Relaxed structures: P63/mmc CuScO2(11-22) on F-43m ZnSe(110)

1 cell of CuScO2(11-22) on 3 of ZnSe(110), with [1-100] along [001]; the film is strained by +1.5% and +1.3% in the plane and −1.1% along its normal. The learned potential PET-MAD placed the film on the substrate, for up to three pairs of terminations. DFT then relaxed up to 6 Å on each side of the interface, with the rest of the substrate held and the rest of the film rigid, and the same atoms of each slab alone.

The interface (24 Cu, 48 O, 24 Sc, 30 Se and 30 Zn atoms), relaxed in r2SCAN+rVV10:
156
Lattice="0 5.6447 0 -11.9743 0 0 0 0 51.84" pbc="T T F"
Se -7.986 4.357 6.808
Se -3.995 4.357 6.808
Se -0.003 4.357 6.808
Zn -9.983 3.236 7.441
Zn -5.992 3.236 7.441
Zn -2 3.236 7.441
Zn -7.982 5.633 8.877
Zn -3.991 5.633 8.877
Zn 0.001 5.633 8.877
Se -9.979 1.408 8.978
Se -5.988 1.408 8.978
Se -1.996 1.408 8.978
Se -7.982 4.252 10.933
Se -3.991 4.252 10.933
Se 0 4.252 10.933
Zn -9.977 2.833 10.976
Zn -5.986 2.833 10.976
Zn -1.994 2.833 10.976
Zn -7.983 0 12.946
Zn -3.991 0 12.946
Zn 0 0 12.946
Se -9.979 1.411 12.946
Se -5.987 1.411 12.946
Se -1.996 1.411 12.946
Zn -9.979 2.822 14.942
Zn -5.987 2.822 14.942
Zn -1.996 2.822 14.942
Se -7.983 4.234 14.942
Se -3.991 4.234 14.942
Se 0 4.234 14.942
Zn -7.983 0 16.938
Zn -3.991 0 16.938
Zn 0 0 16.938
Se -9.979 1.411 16.938
Se -5.987 1.411 16.938
Se -1.996 1.411 16.938
Zn -9.979 2.822 18.933
Zn -5.987 2.822 18.933
Zn -1.996 2.822 18.933
Se -7.983 4.234 18.933
Se -3.991 4.234 18.933
Se 0 4.234 18.933
Zn -3.999 0.018 20.924
Zn -0.003 0.008 20.9
Se -9.982 1.422 20.946
Se -6.005 1.42 20.939
Se -1.996 1.41 20.912
Zn -7.994 5.639 20.917
Zn -10.082 2.837 22.947
Zn -1.974 2.79 22.927
Se -8.017 4.185 22.919
Se -3.969 4.202 22.889
Se -0.034 4.295 22.893
Zn -5.945 2.827 22.954
Zn -8.083 0.368 24.443
Zn -0.119 0.204 24.819
Se -5.95 1.287 24.865
Zn -3.821 5.542 24.867
Se -2.089 1.614 25.009
Se -10.032 1.568 25.064
O -0.235 4.551 26.225
Cu -1.99 4.682 26.759
O -3.834 5.002 26.859
Sc -11.037 3.447 27.256
Sc -4.918 1.138 27.379
O -11.846 1.782 27.776
O -5.833 2.861 27.81
Cu -1.652 1.874 27.991
Cu -7.577 2.776 28.184
O -3.416 1.995 28.402
O -9.379 2.725 28.427
Sc -4.328 3.9 28.619
Sc -10.463 0.963 28.921
O -11.219 4.661 28.98
O -5.316 0.101 29.071
Cu -1.074 4.743 29.382
Cu -7.069 0.087 29.566
O -8.851 0.031 29.938
O -2.832 4.822 29.925
Sc -9.745 3.786 30.229
Sc -3.806 1.05 30.267
O -4.766 2.926 30.568
O -10.778 1.931 30.653
Cu -6.541 2.893 31.006
Cu -0.576 1.946 31.096
O -2.353 1.962 31.474
O -8.315 2.859 31.473
Sc -3.32 3.848 31.737
Sc -9.269 0.981 31.801
O -4.294 0.071 32.07
O -10.274 4.752 32.056
Cu -6.06 0.048 32.525
Cu -0.072 4.762 32.525
O -7.838 0.054 33.006
O -1.851 4.765 33.005
Sc -2.843 0.998 33.291
Sc -8.83 3.824 33.292
O -9.825 1.95 33.579
O -3.838 2.879 33.578
Cu -11.604 1.939 34.054
Cu -5.618 2.87 34.054
O -1.409 1.943 34.534
O -7.396 2.876 34.535
Sc -8.388 1.002 34.821
Sc -2.401 3.82 34.819
O -3.396 0.057 35.107
O -9.383 4.772 35.108
Cu -5.176 0.048 35.583
Cu -11.162 4.762 35.583
O -6.954 0.054 36.063
O -0.967 4.765 36.063
Sc -1.959 0.998 36.348
Sc -7.946 3.824 36.35
O -8.941 1.95 36.637
O -2.954 2.879 36.636
Cu -10.72 1.939 37.112
Cu -4.734 2.87 37.112
O -0.525 1.943 37.592
O -6.512 2.876 37.592
Sc -7.505 1.002 37.879
Sc -1.518 3.82 37.877
O -2.512 0.057 38.165
O -8.499 4.772 38.166
Cu -4.292 0.048 38.641
Cu -10.278 4.762 38.641
O -6.07 0.054 39.121
O -0.083 4.765 39.121
Sc -1.044 0.995 39.437
Sc -7.065 3.824 39.37
O -8.03 1.946 39.698
O -2.027 2.877 39.695
Cu -3.804 2.857 40.099
Cu -9.805 1.959 40.173
O -11.579 1.951 40.626
O -5.58 2.835 40.55
Sc -0.588 3.818 40.887
Sc -6.631 0.979 40.951
O -1.529 0.051 41.237
O -7.513 4.742 41.241
Cu -9.298 4.707 41.62
Cu -3.295 5.638 41.737
O -5.121 0.055 42.129
O -11.054 4.774 42.111
Sc -5.925 3.761 42.286
Sc -0.035 1.006 42.573
O -7.006 1.992 42.789
O -1.045 2.89 42.762
Cu -8.83 2.067 43.043
Cu -2.811 3.117 43.195
O -4.58 3.038 43.522
O -10.565 2.119 43.561
Sc -11.608 3.833 43.791
Sc -5.155 1.192 43.864
O -0.583 5.542 44.202
Cu -2.391 0.025 44.502
O -4.07 0.279 45.039

The strained slab of P63/mmc CuScO2(11-22) alone (24 Cu, 48 O and 24 Sc atoms), relaxed in r2SCAN+rVV10:
96
Lattice="0 5.6447 0 -11.9743 0 0 0 0 32" pbc="T T F"
O -0.293 4.567 6.554
Cu -1.98 4.786 7.09
O -3.782 4.926 7.402
Sc -11.226 3.628 7.739
Sc -4.744 0.976 7.802
O -5.789 2.69 8.037
O -11.788 1.773 8.072
Cu -1.568 1.7 8.451
Cu -7.53 2.744 8.529
O -3.339 1.914 8.841
O -9.352 2.822 8.788
Sc -4.339 3.807 9.014
Sc -10.434 1.06 9.305
O -5.3 0.036 9.486
O -11.235 4.765 9.47
Cu -1.087 4.829 9.85
Cu -7.051 0.113 9.981
O -8.835 0.087 10.342
O -2.851 4.771 10.357
Sc -9.708 3.84 10.623
Sc -3.804 0.99 10.707
O -10.771 1.994 11.042
O -4.774 2.866 10.969
Cu -6.545 2.859 11.412
Cu -0.573 1.953 11.49
O -2.351 1.936 11.891
O -8.316 2.874 11.887
Sc -9.284 0.997 12.213
Sc -3.328 3.818 12.152
O -4.301 0.043 12.501
O -10.277 4.769 12.465
Cu -6.069 0.044 12.941
Cu -0.081 4.758 12.941
O -7.848 0.051 13.421
O -1.861 4.762 13.421
Sc -2.853 0.995 13.706
Sc -8.84 3.82 13.708
O -9.834 1.946 13.995
O -3.847 2.876 13.994
Cu -11.614 1.936 14.47
Cu -5.627 2.867 14.47
O -1.419 1.939 14.95
O -7.406 2.873 14.95
Sc -8.398 0.998 15.237
Sc -2.411 3.817 15.235
O -3.405 0.053 15.523
O -9.392 4.769 15.523
Cu -5.185 0.044 15.999
Cu -11.172 4.758 15.999
O -6.964 0.051 16.479
O -0.977 4.762 16.479
Sc -1.969 0.995 16.764
Sc -7.956 3.82 16.766
O -8.95 1.946 17.052
O -2.963 2.876 17.052
Cu -10.73 1.936 17.528
Cu -4.743 2.867 17.527
O -0.535 1.939 18.008
O -6.522 2.873 18.008
Sc -7.514 0.998 18.295
Sc -1.527 3.817 18.293
O -2.521 0.053 18.581
O -8.508 4.769 18.581
Cu -4.301 0.044 19.056
Cu -10.288 4.758 19.057
O -6.08 0.051 19.537
O -0.093 4.762 19.537
Sc -7.074 3.82 19.786
Sc -1.054 0.992 19.853
O -8.039 1.943 20.114
O -2.037 2.873 20.111
Cu -3.813 2.854 20.515
Cu -9.814 1.956 20.589
O -11.588 1.947 21.041
O -5.59 2.832 20.966
Sc -0.597 3.815 21.303
Sc -6.641 0.975 21.367
O -1.538 0.048 21.653
O -7.522 4.738 21.656
Cu -9.308 4.703 22.036
Cu -3.304 5.634 22.152
O -5.13 0.052 22.545
O -11.063 4.771 22.526
Sc -5.935 3.758 22.702
Sc -0.045 1.003 22.989
O -7.016 1.989 23.205
O -1.054 2.887 23.178
Cu -8.839 2.064 23.459
Cu -2.82 3.113 23.611
O -4.589 3.035 23.938
O -10.574 2.116 23.977
Sc -11.618 3.83 24.206
Sc -5.164 1.188 24.279
O -0.593 5.538 24.618
Cu -2.401 0.021 24.918
O -4.08 0.276 25.455

The interface (24 Cu, 48 O, 24 Sc, 30 Se and 30 Zn atoms), relaxed in r2SCAN+rVV10:
156
Lattice="0 5.6447 0 -11.9743 0 0 0 0 51.2" pbc="T T F"
Se -7.986 4.357 6.625
Se -3.995 4.357 6.625
Se -0.003 4.357 6.625
Zn -9.983 3.236 7.258
Zn -5.992 3.236 7.258
Zn -2 3.236 7.258
Zn -7.982 5.633 8.694
Zn -3.991 5.633 8.694
Zn 0.001 5.633 8.694
Se -9.979 1.408 8.795
Se -5.988 1.408 8.795
Se -1.996 1.408 8.795
Zn -9.977 2.833 10.794
Zn -5.986 2.833 10.794
Zn -1.994 2.833 10.794
Se -7.982 4.252 10.75
Se -3.991 4.252 10.75
Se 0 4.252 10.75
Zn -7.983 0 12.763
Zn -3.991 0 12.763
Zn 0 0 12.763
Se -9.979 1.411 12.763
Se -5.987 1.411 12.763
Se -1.996 1.411 12.763
Zn -9.979 2.822 14.759
Zn -5.987 2.822 14.759
Zn -1.996 2.822 14.759
Se -7.983 4.234 14.759
Se -3.991 4.234 14.759
Se 0 4.234 14.759
Zn -7.983 0 16.755
Zn -3.991 0 16.755
Zn 0 0 16.755
Se -9.979 1.411 16.755
Se -5.987 1.411 16.755
Se -1.996 1.411 16.755
Zn -9.979 2.822 18.75
Zn -5.987 2.822 18.75
Zn -1.996 2.822 18.75
Se -7.983 4.234 18.75
Se -3.991 4.234 18.75
Se 0 4.234 18.75
Se -9.979 1.297 20.561
Zn -0.066 0.003 20.738
Se -2.057 1.398 20.729
Zn -7.893 0.026 20.75
Se -5.934 1.455 20.846
Zn -4.031 5.576 20.839
Zn -9.96 2.865 22.363
Se -7.869 4.076 22.638
Zn -2.109 2.85 22.674
Se -0.042 4.172 22.672
Zn -5.87 2.703 23.027
Se -4.014 4.345 23.008
Se -9.876 1.172 24.065
Zn -0.124 0.127 24.488
Zn -8.862 4.738 24.663
Se -1.932 1.739 24.769
Zn -3.792 0.136 25.144
Se -5.897 1.466 25.172
O -9.838 3.829 25.942
Cu -7.824 1.23 26.349
Sc -10.862 2.099 26.287
O -11.841 0.207 26.503
Cu -1.61 0.144 27.144
O -3.482 0.135 27.16
O -9.41 1.125 27.34
Sc -4.487 2.009 27.615
Sc -10.395 4.874 27.605
O -11.395 3.022 28.008
O -5.42 3.719 27.976
Cu -1.198 2.976 28.404
Cu -7.156 3.801 28.434
O -2.994 2.908 28.697
O -8.935 3.901 28.831
Sc -4.004 4.788 28.964
Sc -9.905 2.037 29.173
O -4.929 1.046 29.331
O -10.901 0.176 29.45
Cu -0.733 0.147 29.811
Cu -6.684 1.088 29.846
O -2.508 0.128 30.269
O -8.447 1.08 30.32
Sc -3.445 2.003 30.596
Sc -9.432 4.847 30.62
O -4.422 3.87 30.88
O -10.419 2.982 30.956
Cu -0.215 2.964 31.408
Cu -6.199 3.876 31.351
O -1.986 2.963 31.833
O -7.973 3.897 31.833
Sc -8.966 2.019 32.118
Sc -2.978 4.838 32.119
O -9.96 0.138 32.405
O -3.973 1.067 32.406
Cu -11.74 0.147 32.881
Cu -5.752 1.078 32.882
O -1.544 0.141 33.362
O -7.531 1.075 33.362
Sc -2.536 2.016 33.648
Sc -8.524 4.842 33.647
O -9.518 2.961 33.934
O -3.53 3.89 33.935
Cu -11.298 2.97 34.41
Cu -5.31 3.9 34.41
O -1.102 2.963 34.891
O -7.089 3.897 34.891
Sc -8.082 2.019 35.176
Sc -2.094 4.838 35.177
O -9.076 0.138 35.463
O -3.089 1.067 35.464
Cu -10.856 0.147 35.939
Cu -4.868 1.078 35.939
O -0.66 0.141 36.42
O -6.647 1.075 36.42
Sc -1.652 2.016 36.706
Sc -7.64 4.842 36.705
O -8.634 2.961 36.992
O -2.647 3.89 36.993
Cu -10.414 2.97 37.468
Cu -4.426 3.9 37.468
O -0.218 2.963 37.949
O -6.205 3.897 37.949
Sc -7.198 2.019 38.234
Sc -1.21 4.838 38.235
O -8.192 0.138 38.521
O -2.205 1.067 38.522
Cu -9.962 0.128 38.981
Cu -3.985 1.044 38.964
O -11.735 0.135 39.432
O -5.757 1.059 39.451
Sc -6.765 4.843 39.703
Sc -0.692 2.001 39.789
O -7.689 2.958 40.047
O -1.732 3.891 40.042
Cu -3.513 3.943 40.434
Cu -9.468 2.989 40.528
O -11.256 2.966 40.942
O -5.261 3.892 40.939
Sc -0.221 4.825 41.242
Sc -6.226 2.008 41.376
O -7.243 0.138 41.571
O -1.27 1.058 41.571
Cu -3.064 0.932 41.931
Cu -9.034 0.036 41.967
O -10.792 0.126 42.441
O -4.8 0.893 42.423
Cu -2.43 3.145 42.444
Sc -5.839 4.825 42.617
Sc -11.636 2.014 43.023
O -6.791 3.114 43.005
O -0.829 3.886 43.073
Cu -8.584 3.187 43.332
O -10.277 3.229 43.938
Sc -11.452 4.883 44.175
O -0.135 0.971 44.583

The strained slab of P63/mmc CuScO2(11-22) alone (24 Cu, 48 O and 24 Sc atoms), relaxed in r2SCAN+rVV10:
96
Lattice="0 5.6447 0 -11.9743 0 0 0 0 32" pbc="T T F"
O -10.093 3.807 6.589
Sc -10.713 2.058 7.002
O -11.903 0.432 7.252
Cu -1.629 0.364 7.821
O -9.359 1.061 8.089
O -3.411 0.286 8.169
Sc -10.549 4.844 8.155
Sc -4.341 1.999 8.558
Cu -7.757 0.349 8.733
O -11.369 2.95 8.75
O -5.388 3.705 8.771
Cu -1.145 2.85 9.24
Cu -7.12 3.767 9.249
O -2.938 2.952 9.608
O -8.904 3.874 9.609
Sc -3.957 4.829 9.801
Sc -9.956 2.005 9.929
O -10.902 0.149 10.231
O -4.92 1.071 10.245
Cu -0.714 0.171 10.648
Cu -6.665 1.099 10.751
O -2.491 0.135 11.126
O -8.442 1.068 11.147
Sc -9.488 4.825 11.391
Sc -3.417 2.017 11.471
O -10.424 2.959 11.744
O -4.433 3.88 11.73
Cu -0.222 2.944 12.199
Cu -6.202 3.872 12.207
O -1.992 2.964 12.659
O -7.98 3.898 12.659
Sc -8.972 2.02 12.944
Sc -2.985 4.839 12.945
O -9.966 0.139 13.231
O -3.979 1.068 13.232
Cu -11.746 0.148 13.707
Cu -5.758 1.079 13.707
O -1.55 0.142 14.188
O -7.538 1.075 14.187
Sc -2.543 2.017 14.474
Sc -8.53 4.842 14.473
O -9.524 2.961 14.76
O -3.537 3.89 14.761
Cu -11.304 2.97 15.236
Cu -5.316 3.901 15.236
O -1.109 2.964 15.716
O -7.096 3.898 15.716
Sc -8.088 2.02 16.001
Sc -2.101 4.839 16.003
O -9.082 0.139 16.289
O -3.095 1.068 16.29
Cu -10.862 0.148 16.765
Cu -4.875 1.079 16.765
O -0.667 0.142 17.245
O -6.654 1.075 17.245
Sc -1.659 2.017 17.532
Sc -7.646 4.842 17.53
O -8.641 2.961 17.818
O -2.653 3.89 17.819
Cu -10.42 2.97 18.294
Cu -4.433 3.901 18.294
O -0.225 2.964 18.774
O -6.212 3.898 18.774
Sc -7.204 2.02 19.059
Sc -1.217 4.839 19.061
O -8.199 0.139 19.347
O -2.211 1.068 19.347
Cu -9.968 0.129 19.806
Cu -3.991 1.045 19.79
O -11.741 0.135 20.257
O -5.763 1.06 20.277
Sc -6.771 4.844 20.528
Sc -0.699 2.002 20.614
O -7.696 2.959 20.873
O -1.738 3.892 20.868
Cu -3.52 3.944 21.259
Cu -9.474 2.99 21.354
O -11.262 2.966 21.768
O -5.268 3.893 21.765
Sc -0.227 4.826 22.068
Sc -6.233 2.008 22.201
O -7.249 0.139 22.397
O -1.276 1.059 22.396
Cu -9.04 0.036 22.792
Cu -3.071 0.933 22.757
O -4.807 0.893 23.248
O -10.798 0.126 23.267
Cu -2.436 3.146 23.27
Sc -5.846 4.825 23.443
Sc -11.642 2.014 23.849
O -6.798 3.114 23.831
O -0.836 3.887 23.899
Cu -8.59 3.188 24.157
O -10.284 3.23 24.763
Sc -11.458 4.884 25.001
O -0.141 0.972 25.409

The interface (24 Cu, 48 O, 24 Sc, 30 Se and 30 Zn atoms), relaxed in r2SCAN+rVV10:
156
Lattice="0 5.6447 0 -11.9743 0 0 0 0 50.4" pbc="T T F"
Se -7.986 4.357 6.536
Se -3.995 4.357 6.536
Se -0.003 4.357 6.536
Zn -9.983 3.236 7.169
Zn -5.992 3.236 7.169
Zn -2 3.236 7.169
Zn -7.982 5.633 8.605
Zn -3.991 5.633 8.605
Zn 0.001 5.633 8.605
Se -9.979 1.408 8.706
Se -5.988 1.408 8.706
Se -1.996 1.408 8.706
Zn -9.977 2.833 10.705
Zn -5.986 2.833 10.705
Zn -1.994 2.833 10.705
Se -7.982 4.252 10.661
Se -3.991 4.252 10.661
Se 0 4.252 10.661
Zn -7.983 0 12.674
Zn -3.991 0 12.674
Zn 0 0 12.674
Se -9.979 1.411 12.674
Se -5.987 1.411 12.674
Se -1.996 1.411 12.674
Zn -9.979 2.822 14.67
Zn -5.987 2.822 14.67
Zn -1.996 2.822 14.67
Se -7.983 4.234 14.67
Se -3.991 4.234 14.67
Se 0 4.234 14.67
Zn -7.983 0 16.666
Zn -3.991 0 16.666
Zn 0 0 16.666
Se -9.979 1.411 16.666
Se -5.987 1.411 16.666
Se -1.996 1.411 16.666
Zn -9.979 2.822 18.662
Zn -5.987 2.822 18.662
Zn -1.996 2.822 18.662
Se -7.983 4.234 18.662
Se -3.991 4.234 18.662
Se 0 4.234 18.662
Zn -7.971 0.013 20.648
Zn -0.014 0.021 20.627
Se -9.983 1.399 20.631
Se -5.959 1.381 20.618
Se -2.025 1.415 20.659
Zn -3.995 5.575 20.722
Se -7.913 4.094 22.537
Zn -9.952 2.811 22.622
Zn -5.843 2.758 22.611
Zn -2.145 2.943 22.566
Se -0.018 4.204 22.594
Se -4.047 4.383 22.846
Zn -0.104 0.342 24.174
Se -9.879 1.21 24.494
Se -6.058 1.37 24.644
Zn -7.896 5.33 24.569
Se -1.892 1.801 24.672
Zn -3.827 0.428 25.278
Cu -7.062 3.077 25.822
O -8.152 4.479 26.425
O -2.786 4.96 26.443
Sc -3.056 3.102 26.959
Sc -9.231 0.569 27.053
O -4.201 1.481 27.25
O -10.165 2.267 27.489
Cu -5.939 1.532 27.766
Cu -11.898 2.21 27.898
O -7.734 1.429 28.096
O -1.724 2.17 28.125
Sc -2.854 0.291 28.313
Sc -8.715 3.327 28.325
O -3.701 4.041 28.745
O -9.705 5.162 28.705
Cu -5.473 4.083 29.189
Cu -11.483 5.122 29.177
O -1.298 5.052 29.539
O -7.247 4.236 29.594
Sc -2.243 3.157 29.942
Sc -8.22 0.464 29.951
O -3.227 1.28 30.204
O -9.179 2.344 30.214
Cu -4.993 1.337 30.656
Cu -10.965 2.299 30.65
O -6.761 1.368 31.123
O -0.765 2.247 31.127
Sc -1.745 0.374 31.395
Sc -7.735 3.249 31.413
O -2.721 4.153 31.726
O -8.713 5.121 31.722
Cu -4.494 4.161 32.174
Cu -10.481 5.092 32.174
O -6.273 4.165 32.654
O -0.286 5.098 32.654
Sc -7.265 0.398 32.939
Sc -1.278 3.223 32.941
O -2.272 1.349 33.227
O -8.259 2.279 33.227
Cu -4.051 1.339 33.703
Cu -10.039 2.27 33.703
O -5.831 1.342 34.183
O -11.818 2.276 34.183
Sc -0.836 0.401 34.47
Sc -6.823 3.22 34.468
O -1.83 4.172 34.756
O -7.818 5.101 34.756
Cu -3.61 4.161 35.232
Cu -9.597 5.092 35.232
O -5.389 4.165 35.712
O -11.376 5.098 35.712
Sc -6.381 0.398 35.997
Sc -0.394 3.223 35.999
O -1.388 1.349 36.285
O -7.376 2.279 36.285
Cu -3.168 1.339 36.761
Cu -9.155 2.27 36.761
O -4.947 1.342 37.241
O -10.934 2.276 37.241
Sc -11.926 0.401 37.528
Sc -5.939 3.22 37.526
O -0.946 4.172 37.814
O -6.934 5.101 37.814
Cu -2.726 4.161 38.29
Cu -8.713 5.092 38.289
O -4.505 4.165 38.77
O -10.492 5.098 38.77
Sc -5.463 0.396 39.064
Sc -11.446 3.223 39.101
O -0.496 1.349 39.331
O -6.473 2.269 39.34
Cu -2.262 1.344 39.827
Cu -8.261 2.239 39.792
O -4.043 1.337 40.286
O -10.023 2.259 40.268
Sc -11.037 0.416 40.546
Sc -5.027 3.196 40.513
O -11.965 4.168 40.887
O -5.999 5.085 40.859
Cu -7.801 5.16 41.21
Cu -1.766 4.136 41.276
O -9.54 5.126 41.733
O -3.544 4.142 41.76
Sc -4.473 0.382 42.217
Sc -10.481 3.242 42.3
O -11.569 1.351 42.392
O -5.541 2.246 42.393
Cu -1.403 1.374 42.698
Cu -7.342 2.157 42.774
O -3.116 1.475 43.277
O -9.052 2.061 43.259
Cu -6.851 4.487 43.285
Sc -4.104 3.212 43.428
Sc -10.178 0.361 43.475
O -5.112 4.902 43.832
O -10.887 4.297 43.877

The strained slab of P63/mmc CuScO2(11-22) alone (24 Cu, 48 O and 24 Sc atoms), relaxed in r2SCAN+rVV10:
96
Lattice="0 5.6447 0 -11.9743 0 0 0 0 30.72" pbc="T T F"
O -2.353 4.965 6.72
O -8.133 4.357 6.762
Sc -3.062 3.253 7.135
Sc -9.119 0.412 7.165
O -10.122 2.135 7.338
Cu -6.396 4.758 7.29
O -4.186 1.561 7.352
Cu -5.888 1.442 7.829
Cu -11.835 2.217 7.904
O -7.686 1.378 8.205
O -1.664 2.268 8.199
Sc -2.74 0.374 8.305
Sc -8.766 3.237 8.382
O -9.685 5.126 8.838
O -3.689 4.14 8.875
Cu -11.456 5.132 9.333
Cu -5.432 4.124 9.373
O -7.225 4.182 9.737
O -1.261 5.093 9.707
Sc -8.207 0.423 10.081
Sc -2.19 3.201 10.055
O -3.203 1.36 10.33
O -9.182 2.284 10.31
Cu -4.962 1.378 10.802
Cu -10.961 2.276 10.761
O -6.747 1.352 11.243
O -0.752 2.266 11.255
Sc -1.771 0.395 11.504
Sc -7.755 3.222 11.534
O -2.731 4.161 11.847
O -8.716 5.101 11.844
Cu -4.502 4.158 12.297
Cu -10.49 5.089 12.296
O -6.281 4.162 12.777
O -0.294 5.095 12.777
Sc -7.274 0.395 13.062
Sc -1.286 3.22 13.063
O -8.268 2.276 13.349
O -2.281 1.347 13.35
Cu -4.06 1.336 13.825
Cu -10.048 2.267 13.825
O -5.84 1.339 14.306
O -11.827 2.273 14.306
Sc -0.845 0.398 14.592
Sc -6.832 3.217 14.591
O -1.839 4.169 14.879
O -7.826 5.098 14.878
Cu -3.618 4.158 15.354
Cu -9.606 5.089 15.354
O -5.397 4.162 15.835
O -11.385 5.095 15.835
Sc -6.39 0.395 16.12
Sc -0.403 3.22 16.121
O -1.397 1.347 16.408
O -7.384 2.276 16.407
Cu -3.176 1.336 16.883
Cu -9.164 2.267 16.883
O -4.956 1.339 17.363
O -10.943 2.273 17.364
Sc -5.948 3.217 17.649
Sc -11.935 0.398 17.65
O -0.955 4.169 17.937
O -6.942 5.098 17.936
Cu -2.734 4.158 18.412
Cu -8.722 5.089 18.412
O -4.514 4.162 18.892
O -10.501 5.095 18.893
Sc -5.472 0.393 19.186
Sc -11.455 3.22 19.224
O -0.504 1.346 19.453
O -6.481 2.266 19.463
Cu -8.269 2.236 19.915
Cu -2.271 1.341 19.95
O -4.052 1.334 20.409
O -10.032 2.256 20.39
Sc -5.036 3.193 20.636
Sc -11.046 0.413 20.669
O 0.001 4.165 21.009
O -6.007 5.082 20.982
Cu -7.809 5.157 21.332
Cu -1.775 4.133 21.399
O -3.553 4.139 21.883
O -9.548 5.123 21.855
Sc -4.481 0.379 22.34
Sc -10.49 3.239 22.423
O -11.578 1.347 22.515
O -5.55 2.243 22.515
Cu -1.411 1.371 22.821
Cu -7.351 2.154 22.896
O -3.125 1.472 23.399
O -9.061 2.058 23.381
Cu -6.859 4.484 23.407
Sc -10.187 0.358 23.597
Sc -4.113 3.209 23.551
O -10.896 4.294 23.999
O -5.121 4.899 23.954
